Relaxed crystal structures

Co2NbSn (Fm-3m), relaxed in r2SCAN:
{"group": "Fm-3m", "cell": {"a": 6.161}, "sites": [["Nb", "4a", 0, 0, 0], ["Co", "8c", 0.25, 0.25, 0.25], ["Sn", "4b", 0.5, 0.5, 0.5]]}

ScCo2Sb (Fm-3m), relaxed in r2SCAN:
{"group": "Fm-3m", "cell": {"a": 6.182}, "sites": [["Sc", "4a", 0, 0, 0], ["Co", "8c", 0.25, 0.25, 0.25], ["Sb", "4b", 0.5, 0.5, 0.5]]}

Co2NbGa (Fm-3m), relaxed in r2SCAN:
{"group": "Fm-3m", "cell": {"a": 5.924}, "sites": [["Nb", "4a", 0, 0, 0], ["Co", "8c", 0.25, 0.25, 0.25], ["Ga", "4b", 0.5, 0.5, 0.5]]}

Co2NbIn (Fm-3m), relaxed in r2SCAN:
{"group": "Fm-3m", "cell": {"a": 6.14}, "sites": [["Nb", "4a", 0, 0, 0], ["Co", "8c", 0.25, 0.25, 0.25], ["In", "4b", 0.5, 0.5, 0.5]]}

Ti3Co4Sb3 (Imm2), relaxed in r2SCAN:
{"group": "Imm2", "cell": {"a": 4.195, "b": 12.559, "c": 5.938}, "sites": [["Ti", "2a", 0, 0, 0], ["Ti", "4d", 0, 0.3306, 0.0084], ["Sb", "2a", 0, 0, 0.5209], ["Sb", "4d", 0, 0.3284, 0.4992], ["Co", "2b", 0, 0.5, 0.2606], ["Co", "4d", 0, 0.1599, 0.2537], ["Co", "2b", 0, 0.5, 0.7566]]}

NbCo2Zn (Fm-3m), relaxed in r2SCAN:
{"group": "Fm-3m", "cell": {"a": 5.924}, "sites": [["Nb", "4a", 0, 0, 0], ["Co", "8c", 0.25, 0.25, 0.25], ["Zn", "4b", 0.5, 0.5, 0.5]]}
